Relaxed structures from a DFT study of these cases:
- perovskite BaTiO3 with 5 Zr for Ti in 8 formula units; one quasi-random cell, stress-free
- perovskite BaZrO3; stress-free

They can include metastable forms, forms that only their symmetry keeps from distorting, and reference structures, such as a clean host or a free molecule. Many lattices were held, and may come from another functional. Learned potentials proposed many of the starting structures, and made any amorphous part.

A crystal, started in the perovskite structure (Ba8Ti3Zr5O24), relaxed in PBEsol with the lattice free:
{"group": "Pm", "cell": {"a": 8.251, "b": 8.187, "c": 8.251, "beta": 90.11}, "sites": [["Ba", "2c", 0.0015, 0.2419, 0.499], ["Ba", "2c", 0.0017, 0.2421, 0.9933], ["Ba", "2c", 0.505, 0.2431, 0.9962], ["Ba", "2c", 0.5065, 0.2421, 0.499], ["O", "1a", 0.245, 0, 0.5091], ["O", "1a", 0.2519, 0, 0.9927], ["O", "1a", 0.4903, 0, 0.7482], ["O", "1a", 0.5076, 0, 0.2559], ["O", "1a", 0.7451, 0, 0.0105], ["O", "1a", 0.7523, 0, 0.5137], ["O", "1a", 0.9868, 0, 0.7554], ["O", "1a", 0.9913, 0, 0.2484], ["O", "1b", 0.0004, 0.5, 0.2752], ["O", "1b", 0.2266, 0.5, 0.9986], ["O", "1b", 0.2751, 0.5, 0.5005], ["O", "1b", 0.5001, 0.5, 0.774], ["O", "1b", 0.5021, 0.5, 0.2262], ["O", "1b", 0.7273, 0.5, 0.5013], ["O", "1b", 0.7737, 0.5, 0.0006], ["O", "1b", 0.9992, 0.5, 0.7276], ["O", "2c", 0.2464, 0.2396, 0.7504], ["O", "2c", 0.2486, 0.2484, 0.2516], ["O", "2c", 0.7451, 0.2397, 0.7554], ["O", "2c", 0.7501, 0.2396, 0.2544], ["Ti", "1a", 0.2682, 0, 0.7469], ["Ti", "1a", 0.7533, 0, 0.2325], ["Ti", "1a", 0.7654, 0, 0.7354], ["Zr", "1a", 0.2531, 0, 0.2475], ["Zr", "1b", 0.2508, 0.5, 0.7484], ["Zr", "1b", 0.2517, 0.5, 0.2488], ["Zr", "1b", 0.7503, 0.5, 0.7502], ["Zr", "1b", 0.7524, 0.5, 0.25]]}

A crystal, started in the perovskite structure (Ba8Ti3Zr5O24), relaxed in r2SCAN+rVV10 with the lattice free:
{"group": "Amm2", "cell": {"a": 8.198, "b": 11.716, "c": 11.739}, "sites": [["Ba", "4c", 0.2429, 0, 0.5007], ["Ba", "4c", 0.2442, 0, 0.0037], ["Ba", "8f", 0.2431, 0.2475, 0.2533], ["O", "4c", 0.2393, 0, 0.2446], ["O", "4c", 0.2482, 0, 0.7489], ["O", "4d", 0, 0.1186, 0.3668], ["O", "4d", 0, 0.1287, 0.6196], ["O", "4d", 0, 0.1297, 0.8776], ["O", "4d", 0, 0.1297, 0.1184], ["O", "4e", 0.5, 0.1244, 0.3742], ["O", "4e", 0.5, 0.1251, 0.6248], ["O", "4e", 0.5, 0.1252, 0.1246], ["O", "4e", 0.5, 0.1257, 0.8758], ["O", "8f", 0.2392, 0.248, 0.4978], ["Ti", "2a", 0, 0, 0.265], ["Ti", "4d", 0, 0.2423, 0.0102], ["Zr", "2a", 0, 0, 0.7522], ["Zr", "2b", 0.5, 0, 0.2497], ["Zr", "2b", 0.5, 0, 0.7511], ["Zr", "4e", 0.5, 0.2492, 0.5008]]}

A crystal, started in the perovskite structure (Ba8Ti3Zr5O24), relaxed in LDA with the lattice free:
{"group": "Pm", "cell": {"a": 8.169, "b": 8.137, "c": 8.169, "beta": 90.08}, "sites": [["Ba", "2c", 0.0006, 0.241, 0.4996], ["Ba", "2c", 0.0011, 0.2412, 0.9938], ["Ba", "2c", 0.5048, 0.2421, 0.9964], ["Ba", "2c", 0.5059, 0.2412, 0.4997], ["O", "1a", 0.2441, 0, 0.5089], ["O", "1a", 0.2527, 0, 0.9918], ["O", "1a", 0.4918, 0, 0.7473], ["O", "1a", 0.5086, 0, 0.2566], ["O", "1a", 0.7447, 0, 0.0091], ["O", "1a", 0.7531, 0, 0.5124], ["O", "1a", 0.9881, 0, 0.7559], ["O", "1a", 0.9915, 0, 0.2477], ["O", "1b", 0.0006, 0.5, 0.2821], ["O", "1b", 0.2197, 0.5, 0.9985], ["O", "1b", 0.2826, 0.5, 0.5003], ["O", "1b", 0.5002, 0.5, 0.7805], ["O", "1b", 0.5023, 0.5, 0.2189], ["O", "1b", 0.7208, 0.5, 0.5012], ["O", "1b", 0.7808, 0.5, 0.0005], ["O", "1b", 0.9994, 0.5, 0.7206], ["O", "2c", 0.2466, 0.2395, 0.75], ["O", "2c", 0.2494, 0.2484, 0.2508], ["O", "2c", 0.7455, 0.2396, 0.755], ["O", "2c", 0.7504, 0.2395, 0.2542], ["Ti", "1a", 0.2668, 0, 0.7479], ["Ti", "1a", 0.7521, 0, 0.2339], ["Ti", "1a", 0.7642, 0, 0.7368], ["Zr", "1a", 0.2521, 0, 0.2484], ["Zr", "1b", 0.2507, 0.5, 0.7485], ["Zr", "1b", 0.2516, 0.5, 0.2489], ["Zr", "1b", 0.7503, 0.5, 0.7503], ["Zr", "1b", 0.7523, 0.5, 0.2502]]}
